Relaxed structures from a DFT study of these cases:
- a 2-atom Mn cluster on bare AlN(10-10)
- a single Mn adatom on bare AlN(10-10)
- a 3-atom Mn cluster on bare AlN(10-10)
- a 4-atom Mn cluster on bare AlN(10-10)
- a 5-atom Mn cluster on bare AlN(10-10)
- a 6-atom Mn cluster on bare AlN(10-10)

They can include metastable forms and reference structures, such as a clean host or a free molecule. Learned potentials proposed many of the starting structures, and made any amorphous part.

A slab (Al48Mn4N48, net moment 8 μB), relaxed in rev-vdW-DF2 with the first 48 atoms held:
100
Lattice="10.556 0 0 -4.6852 8.7729 0 0 0 27.4" pbc="T T F"
N 8.3 0.931 2
N 0.482 2.393 2
N 3.22 3.856 2
N 5.958 5.318 2
N -1.861 6.78 2
N 0.877 8.242 2
Al 1.306 0.851 2.201
Al 4.044 2.313 2.201
Al 6.782 3.775 2.201
Al -1.037 5.237 2.201
Al 1.701 6.699 2.201
Al 4.439 8.161 2.201
Al 6.656 0.716 2.763
N 3.024 0.928 2.84
Al -1.162 2.178 2.763
N 5.762 2.39 2.84
Al 1.576 3.64 2.763
N -2.057 3.853 2.84
Al 4.313 5.102 2.763
N 0.681 5.315 2.84
Al -3.505 6.564 2.763
N 3.419 6.777 2.84
Al -0.767 8.026 2.763
N -4.399 8.239 2.84
N 6.92 0.221 4.64
N -0.898 1.683 4.64
N 1.84 3.146 4.64
N 4.577 4.608 4.64
N -3.241 6.07 4.64
N -0.503 7.532 4.64
Al -0.01 0.019 4.68
Al 2.728 1.482 4.68
Al 5.466 2.944 4.68
Al -2.352 4.406 4.68
Al 0.386 5.868 4.68
Al 3.124 7.33 4.68
Al 5.277 0.003 5.512
N 1.644 0.218 5.535
Al 8.015 1.465 5.512
N 4.381 1.681 5.535
Al 0.197 2.927 5.512
N 7.119 3.143 5.535
Al 2.935 4.389 5.512
N -0.699 4.605 5.535
Al 5.672 5.852 5.512
N 2.039 6.067 5.535
Al -2.146 7.314 5.512
N 4.776 7.529 5.535
N 8.284 0.948 7.332
N 0.477 2.415 7.331
Al 6.84 3.667 7.345
N 3.22 3.883 7.343
Al -0.979 5.129 7.345
N 5.949 5.341 7.325
N -1.875 6.8 7.325
N 0.854 8.257 7.343
Al 1.374 0.734 7.357
Al 4.108 2.197 7.359
Al 1.762 6.581 7.358
Al 4.498 8.04 7.358
Al 6.641 0.734 8.209
Al -1.168 2.189 8.197
N 5.763 2.415 8.249
Al 1.569 3.663 8.209
N -2.061 3.86 8.237
Al 4.315 5.151 8.231
N 0.66 5.327 8.249
Al -3.531 6.614 8.218
Al -0.809 8.052 8.231
N -4.421 8.279 8.227
N 3.012 0.963 8.251
N 3.396 6.806 8.251
N -0.883 1.655 10.038
Al -2.358 4.417 10.029
N -3.236 6.062 9.988
N 6.933 0.192 10.065
Al 2.746 1.417 10.142
Al 5.441 2.905 10.085
N 1.857 3.118 10.065
N 4.607 4.595 10.062
Al 0.432 5.868 10.085
Al 3.168 7.279 10.142
N -0.509 7.5 10.062
Al -4.654 8.717 10.115
Al 5.21 0.093 10.72
Al 2.897 4.496 10.72
Al 8.004 1.501 10.77
Al 0.173 2.956 10.77
N 1.65 0.191 10.913
N 4.401 1.661 10.922
N 7.141 3.107 10.902
N -0.682 4.567 10.902
N 2.044 6.039 10.922
N 4.796 7.509 10.913
Al 5.679 5.911 10.958
Al -2.199 7.341 10.958
Mn 6.94 3.827 12.687
Mn -1.168 5.134 12.687
Mn -3.402 6.373 13.226
Mn -2.35 4.401 14.665

A slab (Al48Mn5N48, net moment 23 μB), relaxed in r2SCAN+rVV10 with the first 48 atoms held:
101
Lattice="10.556 0 0 -4.6852 8.7729 0 0 0 27.4" pbc="T T F"
N 8.3 0.931 2
N 0.482 2.393 2
N 3.22 3.856 2
N 5.958 5.318 2
N -1.861 6.78 2
N 0.877 8.242 2
Al 1.306 0.851 2.201
Al 4.044 2.313 2.201
Al 6.782 3.775 2.201
Al -1.037 5.237 2.201
Al 1.701 6.699 2.201
Al 4.439 8.161 2.201
Al 6.656 0.716 2.763
N 3.024 0.928 2.84
Al -1.162 2.178 2.763
N 5.762 2.39 2.84
Al 1.576 3.64 2.763
N -2.057 3.853 2.84
Al 4.313 5.102 2.763
N 0.681 5.315 2.84
Al -3.505 6.564 2.763
N 3.419 6.777 2.84
Al -0.767 8.026 2.763
N -4.399 8.239 2.84
N 6.92 0.221 4.64
N -0.898 1.683 4.64
N 1.84 3.146 4.64
N 4.577 4.608 4.64
N -3.241 6.07 4.64
N -0.503 7.532 4.64
Al -0.01 0.019 4.68
Al 2.728 1.482 4.68
Al 5.466 2.944 4.68
Al -2.352 4.406 4.68
Al 0.386 5.868 4.68
Al 3.124 7.33 4.68
Al 5.277 0.003 5.512
N 1.644 0.218 5.535
Al 8.015 1.465 5.512
N 4.381 1.681 5.535
Al 0.197 2.927 5.512
N 7.119 3.143 5.535
Al 2.935 4.389 5.512
N -0.699 4.605 5.535
Al 5.672 5.852 5.512
N 2.039 6.067 5.535
Al -2.146 7.314 5.512
N 4.776 7.529 5.535
Al 1.369 0.744 7.328
N 8.291 0.953 7.316
Al 4.108 2.204 7.342
N 0.469 2.413 7.316
Al 6.84 3.668 7.337
N 3.208 3.881 7.337
Al -0.98 5.129 7.337
N 5.95 5.339 7.32
Al 1.755 6.585 7.342
N -1.874 6.798 7.32
Al 4.492 8.049 7.328
N 0.862 8.265 7.337
Al 6.654 0.756 8.203
N 3.012 0.952 8.212
Al -1.181 2.212 8.201
N 5.756 2.423 8.228
Al 1.544 3.664 8.203
N -2.071 3.88 8.218
Al 4.316 5.137 8.209
N 0.657 5.337 8.228
Al -3.517 6.587 8.211
N 3.406 6.799 8.212
Al -0.798 8.044 8.209
N -4.408 8.256 8.184
Al -0.007 0.014 9.958
N 6.931 0.213 10.023
Al 2.77 1.482 10.037
N -0.896 1.679 9.976
N 1.84 3.131 10.024
Al -2.331 4.366 10.03
N 4.612 4.597 10.044
N -3.23 6.051 10.003
Al 3.1 7.296 10.037
N -0.514 7.499 10.046
Al 5.48 2.9 10.072
Al 0.414 5.832 10.072
Al 5.22 0.099 10.668
Al 2.888 4.49 10.667
N 1.647 0.218 10.802
N 4.775 7.524 10.801
Al 8.061 1.44 10.949
N 4.393 1.657 10.874
N 7.153 3.09 10.908
N -0.674 4.547 10.907
Al 5.685 5.888 10.94
N 2.053 6.044 10.874
Al -2.183 7.325 10.942
Al 0.192 2.875 10.95
Mn 1.199 0.656 12.659
Mn 6.849 3.882 12.703
Mn -1.164 5.242 12.701
Mn 4.656 8.13 12.661
Mn -3.487 6.532 13.345

A slab (Al48Mn5N48, net moment 5 μB), relaxed in r2SCAN+rVV10 with the first 48 atoms held:
101
Lattice="10.556 0 0 -4.6852 8.7729 0 0 0 27.4" pbc="T T F"
N 8.3 0.931 2
N 0.482 2.393 2
N 3.22 3.856 2
N 5.958 5.318 2
N -1.861 6.78 2
N 0.877 8.242 2
Al 1.306 0.851 2.201
Al 4.044 2.313 2.201
Al 6.782 3.775 2.201
Al -1.037 5.237 2.201
Al 1.701 6.699 2.201
Al 4.439 8.161 2.201
Al 6.656 0.716 2.763
N 3.024 0.928 2.84
Al -1.162 2.178 2.763
N 5.762 2.39 2.84
Al 1.576 3.64 2.763
N -2.057 3.853 2.84
Al 4.313 5.102 2.763
N 0.681 5.315 2.84
Al -3.505 6.564 2.763
N 3.419 6.777 2.84
Al -0.767 8.026 2.763
N -4.399 8.239 2.84
N 6.92 0.221 4.64
N -0.898 1.683 4.64
N 1.84 3.146 4.64
N 4.577 4.608 4.64
N -3.241 6.07 4.64
N -0.503 7.532 4.64
Al -0.01 0.019 4.68
Al 2.728 1.482 4.68
Al 5.466 2.944 4.68
Al -2.352 4.406 4.68
Al 0.386 5.868 4.68
Al 3.124 7.33 4.68
Al 5.277 0.003 5.512
N 1.644 0.218 5.535
Al 8.015 1.465 5.512
N 4.381 1.681 5.535
Al 0.197 2.927 5.512
N 7.119 3.143 5.535
Al 2.935 4.389 5.512
N -0.699 4.605 5.535
Al 5.672 5.852 5.512
N 2.039 6.067 5.535
Al -2.146 7.314 5.512
N 4.776 7.529 5.535
Al 1.358 0.739 7.329
N 8.285 0.955 7.335
Al 4.107 2.207 7.331
N 0.472 2.414 7.315
Al 6.844 3.664 7.343
N 3.207 3.876 7.317
Al -0.98 5.128 7.333
N 5.946 5.343 7.336
Al 1.761 6.593 7.334
N -1.868 6.8 7.317
Al 4.494 8.05 7.347
N 0.866 8.261 7.317
Al 6.625 0.734 8.212
N 3.011 0.948 8.187
Al -1.164 2.215 8.204
N 5.749 2.414 8.218
Al 1.557 3.667 8.202
N -2.062 3.886 8.227
Al 4.281 5.127 8.201
N 0.67 5.336 8.206
Al -3.503 6.601 8.204
N 3.394 6.801 8.235
Al -0.778 8.055 8.2
N -4.409 8.263 8.222
N 6.907 0.194 10.045
Al 2.725 1.472 9.967
N -0.887 1.674 10.015
Al 5.502 2.936 10.05
N 1.835 3.14 9.985
N 4.579 4.594 10.021
Al 0.404 5.828 10.001
N -3.208 6.059 10.044
N -0.484 7.509 9.981
Al 8.211 4.36 10.066
Al 3.15 7.309 10.08
Al 5.853 8.763 10.056
Al 7.962 1.561 10.67
Al 5.621 5.956 10.664
N 4.374 1.68 10.818
N 1.661 0.209 10.853
N 7.131 3.12 10.875
Al 2.928 4.349 10.922
N -0.672 4.565 10.902
N 2.054 6.016 10.909
Al -2.123 7.359 10.894
N 4.79 7.51 10.879
Al 5.238 0.009 10.957
Al 0.228 2.895 10.987
Mn 1.38 1.056 12.692
Mn 3.817 1.996 12.686
Mn -0.909 5.361 12.677
Mn 1.42 6.562 12.698
Mn -0.72 8.106 13.343

A slab (Al48Mn5N48, net moment 5 μB), relaxed in r2SCAN+rVV10 with the first 48 atoms held:
101
Lattice="10.556 0 0 -4.6852 8.7729 0 0 0 27.4" pbc="T T F"
N 8.3 0.931 2
N 0.482 2.393 2
N 3.22 3.856 2
N 5.958 5.318 2
N -1.861 6.78 2
N 0.877 8.242 2
Al 1.306 0.851 2.201
Al 4.044 2.313 2.201
Al 6.782 3.775 2.201
Al -1.037 5.237 2.201
Al 1.701 6.699 2.201
Al 4.439 8.161 2.201
Al 6.656 0.716 2.763
N 3.024 0.928 2.84
Al -1.162 2.178 2.763
N 5.762 2.39 2.84
Al 1.576 3.64 2.763
N -2.057 3.853 2.84
Al 4.313 5.102 2.763
N 0.681 5.315 2.84
Al -3.505 6.564 2.763
N 3.419 6.777 2.84
Al -0.767 8.026 2.763
N -4.399 8.239 2.84
N 6.92 0.221 4.64
N -0.898 1.683 4.64
N 1.84 3.146 4.64
N 4.577 4.608 4.64
N -3.241 6.07 4.64
N -0.503 7.532 4.64
Al -0.01 0.019 4.68
Al 2.728 1.482 4.68
Al 5.466 2.944 4.68
Al -2.352 4.406 4.68
Al 0.386 5.868 4.68
Al 3.124 7.33 4.68
Al 5.277 0.003 5.512
N 1.644 0.218 5.535
Al 8.015 1.465 5.512
N 4.381 1.681 5.535
Al 0.197 2.927 5.512
N 7.119 3.143 5.535
Al 2.935 4.389 5.512
N -0.699 4.605 5.535
Al 5.672 5.852 5.512
N 2.039 6.067 5.535
Al -2.146 7.314 5.512
N 4.776 7.529 5.535
N 8.298 0.955 7.313
Al 4.09 2.199 7.326
Al 6.85 3.673 7.326
N 3.204 3.873 7.314
N 5.952 5.341 7.314
Al 1.748 6.585 7.326
Al 4.507 8.059 7.326
N 0.858 8.257 7.313
Al 1.379 0.742 7.355
N 0.468 2.417 7.351
Al -0.987 5.117 7.355
N -1.873 6.805 7.352
N 5.753 2.406 8.149
Al 6.642 0.742 8.172
Al 9.357 2.206 8.222
Al 1.58 3.67 8.224
Al 4.293 5.141 8.168
N 0.666 5.335 8.217
Al 7.024 6.577 8.224
N 3.406 6.8 8.166
Al -0.77 8.073 8.223
N -4.407 8.262 8.217
N 3.023 0.968 8.256
N 8.467 3.875 8.256
N 6.934 0.195 9.935
Al 5.473 2.931 9.909
N 4.586 4.591 9.936
Al 0.041 0.022 10.036
Al 0.356 5.828 10.036
Al 3.128 7.321 9.951
Al 2.781 1.451 10.141
N 9.64 1.665 10.069
N 1.885 3.131 10.078
Al 8.199 4.345 10.141
N 7.302 6.024 10.078
N -0.478 7.537 10.07
Al 0.153 3.028 10.693
Al -2.205 7.406 10.693
N 2.054 6.037 10.764
N 4.793 7.5 10.764
Al 5.337 0.051 10.917
N 1.657 0.194 10.881
Al 7.942 1.441 10.917
N 4.473 1.708 10.899
N 7.045 3.081 10.899
Al 2.992 4.424 10.895
N -0.686 4.58 10.881
Al 5.612 5.823 10.896
Mn 5.775 2.367 12.468
Mn 1.941 6.316 12.665
Mn 4.627 7.753 12.664
Mn 2.374 8.737 13.37
Mn 4.146 5.425 13.571

A slab (Al48Mn5N48, net moment 5 μB), relaxed in r2SCAN+rVV10 with the first 48 atoms held:
101
Lattice="10.556 0 0 -4.6852 8.7729 0 0 0 27.4" pbc="T T F"
N 8.3 0.931 2
N 0.482 2.393 2
N 3.22 3.856 2
N 5.958 5.318 2
N -1.861 6.78 2
N 0.877 8.242 2
Al 1.306 0.851 2.201
Al 4.044 2.313 2.201
Al 6.782 3.775 2.201
Al -1.037 5.237 2.201
Al 1.701 6.699 2.201
Al 4.439 8.161 2.201
Al 6.656 0.716 2.763
N 3.024 0.928 2.84
Al -1.162 2.178 2.763
N 5.762 2.39 2.84
Al 1.576 3.64 2.763
N -2.057 3.853 2.84
Al 4.313 5.102 2.763
N 0.681 5.315 2.84
Al -3.505 6.564 2.763
N 3.419 6.777 2.84
Al -0.767 8.026 2.763
N -4.399 8.239 2.84
N 6.92 0.221 4.64
N -0.898 1.683 4.64
N 1.84 3.146 4.64
N 4.577 4.608 4.64
N -3.241 6.07 4.64
N -0.503 7.532 4.64
Al -0.01 0.019 4.68
Al 2.728 1.482 4.68
Al 5.466 2.944 4.68
Al -2.352 4.406 4.68
Al 0.386 5.868 4.68
Al 3.124 7.33 4.68
Al 5.277 0.003 5.512
N 1.644 0.218 5.535
Al 8.015 1.465 5.512
N 4.381 1.681 5.535
Al 0.197 2.927 5.512
N 7.119 3.143 5.535
Al 2.935 4.389 5.512
N -0.699 4.605 5.535
Al 5.672 5.852 5.512
N 2.039 6.067 5.535
Al -2.146 7.314 5.512
N 4.776 7.529 5.535
Al 1.353 0.738 7.328
Al 4.113 2.213 7.328
N 0.464 2.406 7.311
N 3.219 3.878 7.31
Al -0.995 5.12 7.32
Al 1.775 6.599 7.321
N -1.879 6.796 7.314
N 0.873 8.267 7.314
N 8.29 0.959 7.352
Al 6.849 3.664 7.361
N 5.94 5.341 7.351
Al 4.493 8.043 7.359
N 0.675 5.325 8.125
Al 6.631 0.735 8.223
N 3.013 0.952 8.177
Al -1.159 2.224 8.228
N 5.746 2.413 8.235
Al 1.566 3.66 8.171
Al 4.274 5.124 8.231
Al -3.507 6.593 8.221
Al -0.789 8.066 8.16
N -4.409 8.263 8.23
N -2.058 3.891 8.257
N 3.389 6.8 8.255
N 1.855 3.127 9.929
Al 0.397 5.848 9.868
N -0.499 7.51 9.928
Al 2.736 1.478 9.96
N 6.911 0.187 10.07
N -0.864 1.691 10.075
Al 5.503 2.939 10.071
Al -2.305 4.374 10.139
N 4.551 4.587 10.073
N -3.205 6.055 10.072
Al 3.12 7.279 10.135
Al 5.842 8.755 10.06
Al 7.963 1.565 10.691
Al 5.617 5.948 10.692
N 1.67 0.19 10.823
N 4.396 1.634 10.835
Al 0.274 2.976 10.941
N 7.135 3.12 10.887
N -0.607 4.637 10.889
N 1.949 6.031 10.885
Al -2.098 7.346 10.869
N 4.787 7.505 10.883
Al 0.537 8.74 10.878
Al 2.853 4.372 10.968
Mn 0.559 5.518 12.395
Mn 1.582 0.72 12.686
Mn 3.914 1.983 12.696
Mn 1.855 3.428 13.353
Mn 2.042 1.643 15.107

A slab (Al48Mn5N48, net moment 5 μB), relaxed in PBEsol with the first 48 atoms held:
101
Lattice="10.556 0 0 -4.6852 8.7729 0 0 0 27.4" pbc="T T F"
N 8.3 0.931 2
N 0.482 2.393 2
N 3.22 3.856 2
N 5.958 5.318 2
N -1.861 6.78 2
N 0.877 8.242 2
Al 1.306 0.851 2.201
Al 4.044 2.313 2.201
Al 6.782 3.775 2.201
Al -1.037 5.237 2.201
Al 1.701 6.699 2.201
Al 4.439 8.161 2.201
Al 6.656 0.716 2.763
N 3.024 0.928 2.84
Al -1.162 2.178 2.763
N 5.762 2.39 2.84
Al 1.576 3.64 2.763
N -2.057 3.853 2.84
Al 4.313 5.102 2.763
N 0.681 5.315 2.84
Al -3.505 6.564 2.763
N 3.419 6.777 2.84
Al -0.767 8.026 2.763
N -4.399 8.239 2.84
N 6.92 0.221 4.64
N -0.898 1.683 4.64
N 1.84 3.146 4.64
N 4.577 4.608 4.64
N -3.241 6.07 4.64
N -0.503 7.532 4.64
Al -0.01 0.019 4.68
Al 2.728 1.482 4.68
Al 5.466 2.944 4.68
Al -2.352 4.406 4.68
Al 0.386 5.868 4.68
Al 3.124 7.33 4.68
Al 5.277 0.003 5.512
N 1.644 0.218 5.535
Al 8.015 1.465 5.512
N 4.381 1.681 5.535
Al 0.197 2.927 5.512
N 7.119 3.143 5.535
Al 2.935 4.389 5.512
N -0.699 4.605 5.535
Al 5.672 5.852 5.512
N 2.039 6.067 5.535
Al -2.146 7.314 5.512
N 4.776 7.529 5.535
Al 1.353 0.735 7.329
N 8.285 0.958 7.348
Al 4.113 2.21 7.329
N 0.468 2.414 7.32
N 3.213 3.88 7.318
Al -0.983 5.128 7.339
N 5.944 5.345 7.35
Al 1.762 6.595 7.34
N -1.875 6.798 7.317
N 0.869 8.264 7.317
Al 6.848 3.666 7.357
Al 4.491 8.044 7.358
Al 6.625 0.732 8.229
N 3.013 0.947 8.172
Al -1.162 2.217 8.227
N 5.746 2.418 8.237
Al 1.561 3.672 8.193
Al 4.281 5.126 8.227
N 0.67 5.335 8.21
Al -3.499 6.598 8.233
Al -0.78 8.048 8.195
N -4.413 8.264 8.234
N -2.058 3.891 8.259
N 3.387 6.8 8.26
Al 2.728 1.477 9.939
N 1.851 3.151 9.968
Al 0.411 5.813 10.01
N -0.485 7.493 9.961
N 6.904 0.187 10.065
N -0.877 1.679 10.058
Al 5.509 2.946 10.072
Al 8.219 4.361 10.115
N 4.565 4.593 10.06
N -3.198 6.064 10.077
Al 3.146 7.297 10.119
Al 5.836 8.752 10.068
Al 7.954 1.561 10.688
Al 5.626 5.956 10.692
N 1.658 0.209 10.817
N 4.379 1.66 10.814
N 7.128 3.122 10.915
N 4.787 7.51 10.914
Al 0.292 2.868 10.994
Al 2.919 4.323 10.994
N -0.644 4.536 10.967
N 2.038 6.019 10.982
Al -2.086 7.353 10.969
Al 0.546 8.733 10.966
Mn 1.735 0.968 12.568
Mn 3.763 1.816 12.575
Mn -0.798 5.553 12.581
Mn 1.178 6.615 12.619
Mn -0.801 8.173 13.314

A slab (Al48Mn5N48, net moment 5 μB), relaxed in rev-vdW-DF2 with the first 48 atoms held:
101
Lattice="10.556 0 0 -4.6852 8.7729 0 0 0 27.4" pbc="T T F"
N 8.3 0.931 2
N 0.482 2.393 2
N 3.22 3.856 2
N 5.958 5.318 2
N -1.861 6.78 2
N 0.877 8.242 2
Al 1.306 0.851 2.201
Al 4.044 2.313 2.201
Al 6.782 3.775 2.201
Al -1.037 5.237 2.201
Al 1.701 6.699 2.201
Al 4.439 8.161 2.201
Al 6.656 0.716 2.763
N 3.024 0.928 2.84
Al -1.162 2.178 2.763
N 5.762 2.39 2.84
Al 1.576 3.64 2.763
N -2.057 3.853 2.84
Al 4.313 5.102 2.763
N 0.681 5.315 2.84
Al -3.505 6.564 2.763
N 3.419 6.777 2.84
Al -0.767 8.026 2.763
N -4.399 8.239 2.84
N 6.92 0.221 4.64
N -0.898 1.683 4.64
N 1.84 3.146 4.64
N 4.577 4.608 4.64
N -3.241 6.07 4.64
N -0.503 7.532 4.64
Al -0.01 0.019 4.68
Al 2.728 1.482 4.68
Al 5.466 2.944 4.68
Al -2.352 4.406 4.68
Al 0.386 5.868 4.68
Al 3.124 7.33 4.68
Al 5.277 0.003 5.512
N 1.644 0.218 5.535
Al 8.015 1.465 5.512
N 4.381 1.681 5.535
Al 0.197 2.927 5.512
N 7.119 3.143 5.535
Al 2.935 4.389 5.512
N -0.699 4.605 5.535
Al 5.672 5.852 5.512
N 2.039 6.067 5.535
Al -2.146 7.314 5.512
N 4.776 7.529 5.535
Al 1.355 0.735 7.337
N 8.286 0.957 7.35
Al 4.111 2.208 7.338
N 0.469 2.414 7.326
N 3.21 3.879 7.325
Al -0.982 5.126 7.346
Al 1.763 6.593 7.346
N -1.874 6.798 7.324
N 0.868 8.264 7.324
Al 6.847 3.664 7.361
N 5.944 5.345 7.352
Al 4.494 8.044 7.364
Al 6.627 0.732 8.238
N 3.012 0.947 8.193
Al -1.162 2.214 8.236
N 5.746 2.417 8.248
Al 1.562 3.668 8.213
Al 4.282 5.125 8.235
N 0.67 5.335 8.226
Al -3.501 6.597 8.238
Al -0.778 8.048 8.212
N -4.411 8.265 8.25
N -2.06 3.889 8.266
N 3.389 6.8 8.271
Al 2.729 1.471 9.97
N 1.846 3.147 9.998
Al 0.41 5.817 10.029
N -0.486 7.5 9.989
N 6.905 0.189 10.078
N -0.88 1.677 10.068
Al 5.505 2.94 10.087
Al 8.217 4.361 10.123
N 4.569 4.593 10.07
N -3.202 6.063 10.087
Al 3.145 7.298 10.133
Al 5.847 8.755 10.093
Al 7.959 1.556 10.722
Al 5.626 5.951 10.725
N 4.376 1.664 10.85
N 1.663 0.21 10.87
N 7.128 3.12 10.932
N 4.788 7.51 10.933
Al 0.269 2.88 11.023
Al 2.924 4.329 11.015
N -0.654 4.55 10.977
N 2.038 6.019 10.996
Al -2.098 7.348 10.977
Al 0.551 8.748 10.992
Mn 1.64 1.053 12.641
Mn 3.766 1.943 12.645
Mn -0.84 5.521 12.646
Mn 1.224 6.628 12.678
Mn -0.792 8.197 13.378

A slab (Al48Mn5N48, net moment 5 μB), relaxed in PBEsol with the first 48 atoms held:
101
Lattice="10.556 0 0 -4.6852 8.7729 0 0 0 27.4" pbc="T T F"
N 8.3 0.931 2
N 0.482 2.393 2
N 3.22 3.856 2
N 5.958 5.318 2
N -1.861 6.78 2
N 0.877 8.242 2
Al 1.306 0.851 2.201
Al 4.044 2.313 2.201
Al 6.782 3.775 2.201
Al -1.037 5.237 2.201
Al 1.701 6.699 2.201
Al 4.439 8.161 2.201
Al 6.656 0.716 2.763
N 3.024 0.928 2.84
Al -1.162 2.178 2.763
N 5.762 2.39 2.84
Al 1.576 3.64 2.763
N -2.057 3.853 2.84
Al 4.313 5.102 2.763
N 0.681 5.315 2.84
Al -3.505 6.564 2.763
N 3.419 6.777 2.84
Al -0.767 8.026 2.763
N -4.399 8.239 2.84
N 6.92 0.221 4.64
N -0.898 1.683 4.64
N 1.84 3.146 4.64
N 4.577 4.608 4.64
N -3.241 6.07 4.64
N -0.503 7.532 4.64
Al -0.01 0.019 4.68
Al 2.728 1.482 4.68
Al 5.466 2.944 4.68
Al -2.352 4.406 4.68
Al 0.386 5.868 4.68
Al 3.124 7.33 4.68
Al 5.277 0.003 5.512
N 1.644 0.218 5.535
Al 8.015 1.465 5.512
N 4.381 1.681 5.535
Al 0.197 2.927 5.512
N 7.119 3.143 5.535
Al 2.935 4.389 5.512
N -0.699 4.605 5.535
Al 5.672 5.852 5.512
N 2.039 6.067 5.535
Al -2.146 7.314 5.512
N 4.776 7.529 5.535
Al 1.351 0.732 7.332
Al 4.116 2.212 7.33
N 0.459 2.406 7.308
N 3.222 3.885 7.309
Al -0.993 5.122 7.333
Al 1.769 6.599 7.333
N -1.879 6.796 7.322
N 0.87 8.267 7.324
N 8.287 0.956 7.356
Al 6.858 3.666 7.367
N 5.945 5.343 7.353
Al 4.49 8.038 7.369
Al 6.633 0.729 8.234
N 3.02 0.943 8.164
Al -1.161 2.219 8.238
N 5.753 2.413 8.243
Al 1.556 3.674 8.155
Al 4.281 5.13 8.231
N 0.665 5.342 8.169
Al -3.501 6.592 8.242
Al -0.787 8.053 8.185
N 6.142 8.26 8.239
N -2.052 3.894 8.28
N 3.378 6.8 8.28
Al 2.709 1.49 9.929
N 1.848 3.129 9.887
Al 0.393 5.845 9.946
N -0.496 7.509 9.981
N 6.896 0.17 10.104
N -0.881 1.679 10.071
Al 5.534 2.968 10.068
N 4.576 4.598 10.066
N -3.191 6.051 10.092
Al 5.827 8.752 10.076
Al -2.284 4.369 10.174
Al 3.117 7.252 10.173
Al 7.96 1.557 10.715
Al 5.632 5.96 10.713
Al 5.186 0.03 10.849
N 1.655 0.217 10.782
N 4.377 1.693 10.802
N 7.144 3.121 10.922
Al 2.906 4.306 10.925
Al -2.119 7.361 10.932
N 4.776 7.505 10.915
Al 0.288 2.902 10.957
N -0.595 4.616 10.973
N 1.97 5.98 10.977
Mn 0.812 5.068 12.343
Mn 2.128 0.519 12.597
Mn 3.819 1.783 12.581
Mn 1.856 3.11 12.955
Mn 2.084 1.633 14.695

A slab (Al48Mn5N48, net moment 5 μB), relaxed in rev-vdW-DF2 with the first 48 atoms held:
101
Lattice="10.556 0 0 -4.6852 8.7729 0 0 0 27.4" pbc="T T F"
N 8.3 0.931 2
N 0.482 2.393 2
N 3.22 3.856 2
N 5.958 5.318 2
N -1.861 6.78 2
N 0.877 8.242 2
Al 1.306 0.851 2.201
Al 4.044 2.313 2.201
Al 6.782 3.775 2.201
Al -1.037 5.237 2.201
Al 1.701 6.699 2.201
Al 4.439 8.161 2.201
Al 6.656 0.716 2.763
N 3.024 0.928 2.84
Al -1.162 2.178 2.763
N 5.762 2.39 2.84
Al 1.576 3.64 2.763
N -2.057 3.853 2.84
Al 4.313 5.102 2.763
N 0.681 5.315 2.84
Al -3.505 6.564 2.763
N 3.419 6.777 2.84
Al -0.767 8.026 2.763
N -4.399 8.239 2.84
N 6.92 0.221 4.64
N -0.898 1.683 4.64
N 1.84 3.146 4.64
N 4.577 4.608 4.64
N -3.241 6.07 4.64
N -0.503 7.532 4.64
Al -0.01 0.019 4.68
Al 2.728 1.482 4.68
Al 5.466 2.944 4.68
Al -2.352 4.406 4.68
Al 0.386 5.868 4.68
Al 3.124 7.33 4.68
Al 5.277 0.003 5.512
N 1.644 0.218 5.535
Al 8.015 1.465 5.512
N 4.381 1.681 5.535
Al 0.197 2.927 5.512
N 7.119 3.143 5.535
Al 2.935 4.389 5.512
N -0.699 4.605 5.535
Al 5.672 5.852 5.512
N 2.039 6.067 5.535
Al -2.146 7.314 5.512
N 4.776 7.529 5.535
Al 1.351 0.732 7.337
Al 4.115 2.211 7.337
N 0.461 2.408 7.317
N 3.219 3.883 7.318
Al -0.992 5.121 7.34
Al 1.771 6.597 7.339
N -1.878 6.797 7.329
N 0.871 8.267 7.329
N 8.288 0.958 7.359
Al 6.856 3.664 7.373
N 5.944 5.342 7.357
Al 4.491 8.039 7.373
Al 6.635 0.731 8.243
N 3.018 0.944 8.181
Al -1.16 2.218 8.25
Al 1.558 3.67 8.179
Al 4.281 5.128 8.243
N 0.668 5.339 8.181
Al -3.504 6.592 8.248
Al -0.784 8.055 8.199
N 5.749 2.414 8.257
N -2.054 3.892 8.288
N 3.382 6.799 8.287
N 6.142 8.262 8.253
N 1.848 3.127 9.927
Al 2.711 1.483 9.954
Al 0.392 5.846 9.957
N -0.491 7.513 9.999
N 6.906 0.177 10.106
N -0.879 1.684 10.093
Al 5.525 2.958 10.092
N 4.572 4.594 10.087
N -3.197 6.048 10.1
Al 5.83 8.756 10.097
Al -2.289 4.37 10.185
Al 3.12 7.262 10.181
Al 5.632 5.952 10.748
N 1.657 0.21 10.81
Al 7.963 1.555 10.751
N 4.374 1.675 10.828
Al 5.214 0.015 10.897
N 7.14 3.121 10.94
Al -2.118 7.35 10.936
N 4.78 7.503 10.934
Al 0.278 2.917 10.996
Al 2.899 4.324 10.955
N -0.602 4.625 10.981
N 1.97 5.994 10.978
Mn 0.799 5.127 12.412
Mn 3.886 1.671 12.638
Mn 2.084 0.442 12.665
Mn 1.896 3.059 13.038
Mn 2.215 1.506 14.824
